Relaxed surfaces of In2Ti5N3 (R-3m)

Miller indices refer to the conventional cell with roughly a = 3.1 Å, c = 49.3 Å. A slab's termination, or an adsorbate's site, needn't be the most stable one. Unless it was free, the lattice is the bulk crystal's, which may come from another functional.

A (01-12) slab (16 In, 24 N and 40 Ti atoms), relaxed in RPBE with the first 40 atoms held:
80
Lattice="6.2079 0 0 0 16.6951 0 0 0 27.0448" pbc="T T F"
In 0 4.677 5.961
In 3.104 4.677 5.961
Ti 1.552 2.106 6.946
Ti 4.656 2.106 6.946
Ti 1.552 7.005 7.426
Ti 4.656 7.005 7.426
N 0 0.902 7.481
N 3.104 0.902 7.481
N 0 8.111 8.197
N 3.104 8.111 8.197
Ti 1.552 16.42 8.417
Ti 4.656 16.42 8.417
In 1.552 4.428 8.723
In 4.656 4.428 8.723
N 0 14.978 9.02
N 3.104 14.978 9.02
Ti 1.552 9.013 9.278
Ti 4.656 9.013 9.278
Ti 0 1.941 9.409
Ti 3.104 1.941 9.409
Ti 1.552 13.924 9.798
Ti 4.656 13.924 9.798
Ti 0 6.753 9.925
Ti 3.104 6.753 9.925
N 1.552 0.767 10.18
N 4.656 0.767 10.18
In 0 11.404 10.427
In 3.104 11.404 10.427
N 1.552 7.77 10.936
N 4.656 7.77 10.936
Ti 0 16.118 10.936
Ti 3.104 16.118 10.936
In 0 4.137 11.445
In 3.104 4.137 11.445
N 1.552 14.774 11.692
N 4.656 14.774 11.692
Ti 0 8.788 11.947
Ti 3.104 8.788 11.947
Ti 1.552 1.616 12.074
Ti 4.656 1.616 12.074
Ti 0 13.625 12.476
Ti 3.104 13.625 12.476
Ti 1.552 6.48 12.582
Ti 4.656 6.48 12.583
N 0 0.481 12.854
N 3.104 0.481 12.854
In 1.552 11.114 13.09
In 4.656 11.115 13.089
N -0.001 7.492 13.591
N 3.104 7.492 13.591
Ti 1.552 15.81 13.551
Ti 4.656 15.809 13.553
N 0.001 14.494 14.318
N 3.103 14.494 14.318
In 1.552 3.83 14.405
In 4.656 3.83 14.406
Ti 1.552 8.531 14.594
Ti 4.656 8.532 14.593
Ti 0 1.247 14.748
Ti 3.104 1.248 14.748
Ti 1.552 13.306 15.108
Ti 4.656 13.307 15.108
Ti 0 6.286 15.278
Ti 3.104 6.286 15.278
N 1.552 0.209 15.513
N 4.656 0.208 15.513
In -0.001 10.835 15.807
In 3.105 10.835 15.807
Ti 0.002 15.481 16.112
Ti 3.103 15.481 16.112
N 1.552 7.2 16.349
N 4.656 7.201 16.347
N 4.656 14.317 17.049
Ti 0 8.29 17.121
Ti 3.103 8.29 17.121
N 1.552 14.321 17.052
Ti 0.002 13.126 17.587
Ti 3.103 13.126 17.587
In 1.552 10.587 18.583
In 4.656 10.588 18.582
